Relaxed structures from a DFT study of a 5-layer stack of BN in Ab Ba Cb Bc Cb stacking; sites lettered from the bottom, anions in capitals

They can include metastable forms, forms that only their symmetry keeps from distorting, and reference structures, such as a clean host or a free molecule. Many lattices were held, and may come from another functional.

A free-standing sheet (5 B and 5 N atoms), relaxed in r2SCAN+rVV10:
10
Lattice="2.1632 -1.2489 0 2.1632 1.2489 0 0 0 27" pbc="T T F"
N 0 0 6.946
B 1.442 0 6.948
B 0 0 10.236
N 1.442 0 10.236
B 1.442 0 13.498
N 2.884 0 13.498
N 1.442 0 16.767
B 2.884 0 16.767
B 1.442 0 20.051
N 2.884 0 20.053

A free-standing sheet (5 B and 5 N atoms), relaxed in rev-vdW-DF2:
10
Lattice="2.1726 -1.2544 0 2.1726 1.2544 0 0 0 27" pbc="T T F"
N 0 0 6.948
B 1.448 0 6.949
B 0 0 10.237
N 1.448 0 10.237
B 1.448 0 13.496
N 2.897 0 13.496
N 1.448 0 16.767
B 2.897 0 16.767
B 1.448 0 20.05
N 2.897 0 20.052

A free-standing sheet (5 B and 5 N atoms), relaxed in optB86b-vdW:
10
Lattice="2.1739 -1.2551 0 2.1739 1.2551 0 0 0 27" pbc="T T F"
N 0 0 6.974
B 1.449 0 6.975
B 0 0 10.248
N 1.449 0 10.249
B 1.449 0 13.496
N 2.899 0 13.496
N 1.449 0 16.755
B 2.899 0 16.755
B 1.449 0 20.025
N 2.899 0 20.026

A free-standing sheet (5 B and 5 N atoms), relaxed in LDA:
10
Lattice="2.156 -1.2447 0 2.156 1.2447 0 0 0 27" pbc="T T F"
N 0 0 7.01
B 1.437 0 7.013
B 0 0 10.265
N 1.437 0 10.265
B 1.437 0 13.494
N 2.875 0 13.494
N 1.437 0 16.741
B 2.875 0 16.741
B 1.437 0 19.987
N 2.875 0 19.989
